Relaxed structures: CaCo2P2

In CaCo2P2, one Co atom in 12 (site 2 of 2) was replaced by Cu, Ru or Rh. All runs used one cell of 30 atoms, in which the atoms and the lattice relaxed.

CaCo2P2 (P3221), relaxed in r2SCAN:
{"group": "P3_221", "cell": {"a": 6.315, "c": 6.537}, "sites": [["Ca", "3a", 0, 0.4009, "1/3"], ["Co", "3a", 0, 0.8733, "1/3"], ["Co", "3b", 0, 0.4717, "5/6"], ["P", "6c", 0.1134, 0.7739, 0.0397]]}

CaCo2P2 (P3221), relaxed in PBEsol:
{"group": "P3_221", "cell": {"a": 6.284, "c": 6.468}, "sites": [["Ca", "3a", 0, 0.5976, "1/3"], ["Co", "3a", 0, 0.1274, "1/3"], ["Co", "3b", 0, 0.5318, "5/6"], ["P", "6c", 0.1103, 0.3382, 0.629]]}

CaCo2P2 (P3221), relaxed in r2SCAN+rVV10:
{"group": "P3_221", "cell": {"a": 6.296, "c": 6.517}, "sites": [["Ca", "3a", 0, 0.4014, "1/3"], ["Co", "3a", 0, 0.8731, "1/3"], ["Co", "3b", 0, 0.4708, "5/6"], ["P", "6c", 0.1127, 0.7732, 0.0393]]}

Cu substituting for Co (site 2 of 2) in CaCo2P2 (P3221), 1 in 12, relaxed in r2SCAN:
{"group": "C2", "cell": {"a": 10.917, "b": 6.417, "c": 13.131, "beta": 90.41}, "sites": [["Ca", "4c", 0.0009, 0.6005, 0.2496], ["Ca", "4c", 0.1968, 0.2039, 0.5826], ["Ca", "4c", 0.202, 0.1939, 0.0827], ["Co", "2a", 0, 0.5272, 0], ["Co", "4c", 0.0013, 0.1245, 0.2464], ["Co", "4c", 0.0632, 0.9375, 0.9177], ["Co", "4c", 0.0649, 0.9405, 0.415], ["Co", "4c", 0.2348, 0.2361, 0.8336], ["Co", "4c", 0.2403, 0.2364, 0.33], ["Cu", "2b", 0, 0.5185, 0.5], ["P", "4c", 0.056, 0.2824, 0.8982], ["P", "4c", 0.0597, 0.2756, 0.3878], ["P", "4c", 0.1126, 0.7731, 0.0632], ["P", "4c", 0.1127, 0.7848, 0.563], ["P", "4c", 0.1692, 0.9448, 0.7729], ["P", "4c", 0.1722, 0.9431, 0.2697]]}

Cu substituting for Co (site 2 of 2) in CaCo2P2 (P3221), 1 in 12, relaxed in PBEsol:
{"group": "C2", "cell": {"a": 10.867, "b": 6.379, "c": 12.993, "beta": 90.32}, "sites": [["Ca", "4c", 0.0006, 0.5989, 0.7495], ["Ca", "4c", 0.1976, 0.2054, 0.0827], ["Ca", "4c", 0.2025, 0.1949, 0.5827], ["Co", "2b", 0, 0.5308, 0.5], ["Co", "4c", 0.0011, 0.1249, 0.7466], ["Co", "4c", 0.0636, 0.9369, 0.4176], ["Co", "4c", 0.0651, 0.9399, 0.9152], ["Co", "4c", 0.2334, 0.234, 0.3336], ["Co", "4c", 0.2385, 0.2338, 0.8305], ["Cu", "2a", 0, 0.524, 0], ["P", "4c", 0.0546, 0.2824, 0.3991], ["P", "4c", 0.0579, 0.2764, 0.8892], ["P", "4c", 0.1135, 0.7749, 0.5641], ["P", "4c", 0.1136, 0.7875, 0.0641], ["P", "4c", 0.169, 0.9423, 0.2717], ["P", "4c", 0.1712, 0.9406, 0.7685]]}

Cu substituting for Co (site 2 of 2) in CaCo2P2 (P3221), 1 in 12, relaxed in r2SCAN+rVV10:
{"group": "C2", "cell": {"a": 10.886, "b": 6.395, "c": 13.096, "beta": 90.39}, "sites": [["Ca", "4c", 0.0008, 0.5999, 0.2496], ["Ca", "4c", 0.1971, 0.2044, 0.5826], ["Ca", "4c", 0.2022, 0.1943, 0.0827], ["Co", "2a", 0, 0.5284, 0], ["Co", "4c", 0.0012, 0.1246, 0.2464], ["Co", "4c", 0.0633, 0.9374, 0.9177], ["Co", "4c", 0.0649, 0.9403, 0.415], ["Co", "4c", 0.2344, 0.2356, 0.8336], ["Co", "4c", 0.2398, 0.2357, 0.3302], ["Cu", "2b", 0, 0.5198, 0.5], ["P", "4c", 0.0557, 0.2829, 0.8984], ["P", "4c", 0.0592, 0.2762, 0.3881], ["P", "4c", 0.113, 0.7734, 0.0634], ["P", "4c", 0.1131, 0.7851, 0.5632], ["P", "4c", 0.1694, 0.9441, 0.7726], ["P", "4c", 0.1721, 0.9423, 0.2695]]}

Ru substituting for Co (site 2 of 2) in CaCo2P2 (P3221), 1 in 12, relaxed in r2SCAN:
{"group": "C2", "cell": {"a": 10.892, "b": 6.432, "c": 13.09, "beta": 90.28}, "sites": [["Ca", "4c", 0.0005, 0.598, 0.2492], ["Ca", "4c", 0.2017, 0.193, 0.0828], ["Ca", "4c", 0.203, 0.1983, 0.5835], ["Co", "2a", 0, 0.5254, 0], ["Co", "4c", 0.0004, 0.1247, 0.2482], ["Co", "4c", 0.0636, 0.9384, 0.9174], ["Co", "4c", 0.0645, 0.9415, 0.4157], ["Co", "4c", 0.2354, 0.2347, 0.8335], ["Co", "4c", 0.2368, 0.235, 0.3291], ["P", "4c", 0.0562, 0.2813, 0.8974], ["P", "4c", 0.0585, 0.2782, 0.393], ["P", "4c", 0.1118, 0.7725, 0.0632], ["P", "4c", 0.1145, 0.7892, 0.5663], ["P", "4c", 0.1703, 0.9437, 0.7721], ["P", "4c", 0.1712, 0.9422, 0.2694], ["Ru", "2b", 0, 0.5336, 0.5]]}

Ru substituting for Co (site 2 of 2) in CaCo2P2 (P3221), 1 in 12, relaxed in PBEsol:
{"group": "C2", "cell": {"a": 10.842, "b": 6.398, "c": 12.956, "beta": 90.23}, "sites": [["Ca", "4c", 0.0001, 0.5966, 0.2491], ["Ca", "4c", 0.2024, 0.1939, 0.0828], ["Ca", "4c", 0.2038, 0.1996, 0.5834], ["Co", "2a", 0, 0.5292, 0], ["Co", "4c", 0.0003, 0.1251, 0.2481], ["Co", "4c", 0.0641, 0.9379, 0.9175], ["Co", "4c", 0.0648, 0.9412, 0.4158], ["Co", "4c", 0.2338, 0.2328, 0.8335], ["Co", "4c", 0.2345, 0.2325, 0.3288], ["P", "4c", 0.0548, 0.2816, 0.8984], ["P", "4c", 0.0567, 0.2787, 0.394], ["P", "4c", 0.1126, 0.7745, 0.0643], ["P", "4c", 0.116, 0.7915, 0.5676], ["P", "4c", 0.1698, 0.9412, 0.771], ["P", "4c", 0.1702, 0.9395, 0.2682], ["Ru", "2b", 0, 0.5377, 0.5]]}

Ru substituting for Co (site 2 of 2) in CaCo2P2 (P3221), 1 in 12, relaxed in r2SCAN+rVV10:
{"group": "C2", "cell": {"a": 10.854, "b": 6.416, "c": 13.053, "beta": 90.28}, "sites": [["Ca", "4c", 0.0005, 0.5974, 0.2492], ["Ca", "4c", 0.2021, 0.193, 0.0828], ["Ca", "4c", 0.2033, 0.1984, 0.5834], ["Co", "2a", 0, 0.5265, 0], ["Co", "4c", 0.0003, 0.1248, 0.2481], ["Co", "4c", 0.0638, 0.9384, 0.9174], ["Co", "4c", 0.0647, 0.9417, 0.4157], ["Co", "4c", 0.2348, 0.2342, 0.8334], ["Co", "4c", 0.2363, 0.2343, 0.3291], ["P", "4c", 0.0558, 0.2818, 0.8977], ["P", "4c", 0.0582, 0.2787, 0.3931], ["P", "4c", 0.1122, 0.7728, 0.0635], ["P", "4c", 0.1148, 0.7898, 0.5666], ["P", "4c", 0.1705, 0.9429, 0.7718], ["P", "4c", 0.1714, 0.9414, 0.2692], ["Ru", "2b", 0, 0.5345, 0.5]]}

Rh substituting for Co (site 2 of 2) in CaCo2P2 (P3221), 1 in 12, relaxed in r2SCAN:
{"group": "C2", "cell": {"a": 10.915, "b": 6.415, "c": 13.099, "beta": 90.11}, "sites": [["Ca", "4c", 0.0001, 0.5984, 0.251], ["Ca", "4c", 0.2014, 0.1941, 0.5826], ["Ca", "4c", 0.2022, 0.2021, 0.0835], ["Co", "2b", 0, 0.5255, 0.5], ["Co", "4c", 0.0002, 0.1233, 0.7477], ["Co", "4c", 0.0637, 0.9372, 0.4175], ["Co", "4c", 0.064, 0.9397, 0.9161], ["Co", "4c", 0.2359, 0.235, 0.3336], ["Co", "4c", 0.2372, 0.2364, 0.8298], ["P", "4c", 0.0563, 0.2808, 0.3975], ["P", "4c", 0.0576, 0.275, 0.8916], ["P", "4c", 0.1119, 0.7724, 0.5633], ["P", "4c", 0.1148, 0.7906, 0.0665], ["P", "4c", 0.1704, 0.9441, 0.2723], ["P", "4c", 0.1709, 0.9434, 0.7689], ["Rh", "2a", 0, 0.5292, 0]]}

Rh substituting for Co (site 2 of 2) in CaCo2P2 (P3221), 1 in 12, relaxed in PBEsol:
{"group": "C2", "cell": {"a": 10.859, "b": 6.384, "c": 12.965, "beta": 90.09}, "sites": [["Ca", "4c", 0.0003, 0.597, 0.7512], ["Ca", "4c", 0.2022, 0.1947, 0.0826], ["Ca", "4c", 0.203, 0.2028, 0.5834], ["Co", "2a", 0, 0.5294, 0], ["Co", "4c", 0.0002, 0.124, 0.2477], ["Co", "4c", 0.064, 0.937, 0.9175], ["Co", "4c", 0.0646, 0.9396, 0.4162], ["Co", "4c", 0.2341, 0.2331, 0.8337], ["Co", "4c", 0.2353, 0.2339, 0.3297], ["P", "4c", 0.0548, 0.2811, 0.8986], ["P", "4c", 0.0561, 0.2757, 0.3927], ["P", "4c", 0.1128, 0.7746, 0.0643], ["P", "4c", 0.1157, 0.7929, 0.5677], ["P", "4c", 0.1699, 0.9416, 0.7713], ["P", "4c", 0.1702, 0.9407, 0.2678], ["Rh", "2b", 0, 0.5334, 0.5]]}

Rh substituting for Co (site 2 of 2) in CaCo2P2 (P3221), 1 in 12, relaxed in r2SCAN+rVV10:
{"group": "C2", "cell": {"a": 10.881, "b": 6.397, "c": 13.064, "beta": 90.09}, "sites": [["Ca", "4c", 0.0002, 0.5979, 0.251], ["Ca", "4c", 0.2017, 0.1942, 0.5826], ["Ca", "4c", 0.2025, 0.2025, 0.0834], ["Co", "2b", 0, 0.5266, 0.5], ["Co", "4c", 0.0002, 0.1234, 0.7477], ["Co", "4c", 0.0638, 0.9371, 0.4175], ["Co", "4c", 0.0642, 0.9398, 0.9161], ["Co", "4c", 0.2354, 0.2343, 0.3337], ["Co", "4c", 0.2367, 0.2356, 0.8298], ["P", "4c", 0.0559, 0.2813, 0.3977], ["P", "4c", 0.0571, 0.2755, 0.8918], ["P", "4c", 0.1123, 0.7727, 0.5635], ["P", "4c", 0.1151, 0.7911, 0.0668], ["P", "4c", 0.1705, 0.9433, 0.2721], ["P", "4c", 0.171, 0.9426, 0.7686], ["Rh", "2a", 0, 0.5303, 0]]}
